Relaxed point defects in AsInSe (C2/m)

Each is one defect in a periodic cell, named by the atoms that it adds and removes. Nearby atoms may have rearranged, and its site needn't be the most stable one. Unless it was free, the lattice is the bulk crystal's, which may come from another functional.

One Se vacancy (As16In16Se15), relaxed in r2SCAN+rVV10:
47
Lattice="7.1148 -7.8045 0.3871 7.1148 7.8045 0.3871 -13.6567 0 10.4454" pbc="T T T"
As 1.184 0 0.602
As 4.929 -5.827 0.963
As 4.952 -1.875 1.039
As 4.952 1.875 1.039
As 4.929 5.827 0.963
As 8.453 -3.902 1.121
As 8.52 0 1.126
As 8.453 3.902 1.121
In 2.896 0 2.651
In -0.673 -2.05 2.774
In -0.673 2.05 2.774
In 2.858 -3.891 2.928
In 2.858 3.891 2.928
In 6.32 -1.504 3.331
In 10.007 0 3.343
In 6.32 1.504 3.331
Se -1.981 0 3.925
Se 1.589 -1.884 4.101
Se 1.589 1.884 4.101
Se 1.546 -5.856 4.153
Se 1.546 5.856 4.153
Se 5.1 -3.73 4.315
Se 5.1 3.73 4.315
Se -4.491 -3.886 6.856
Se -4.507 0 6.852
Se -4.491 3.886 6.856
Se -0.96 -5.868 7.09
Se -0.982 -1.956 7.058
Se -0.982 1.956 7.058
Se -0.96 5.868 7.09
Se 2.61 0 7.248
In -9.437 0 7.936
In -5.835 -1.943 8.082
In -5.835 1.943 8.082
In -2.294 -3.908 8.311
In -2.314 0 8.301
In -2.294 3.908 8.311
In 1.248 -1.977 8.422
In 1.248 1.977 8.422
As -7.891 -3.87 10.127
As -7.905 0 10.112
As -7.891 3.87 10.127
As -4.383 -5.855 10.235
As -4.383 5.855 10.235
As -4.304 -1.957 10.267
As -4.304 1.957 10.267
As -0.761 0 10.494
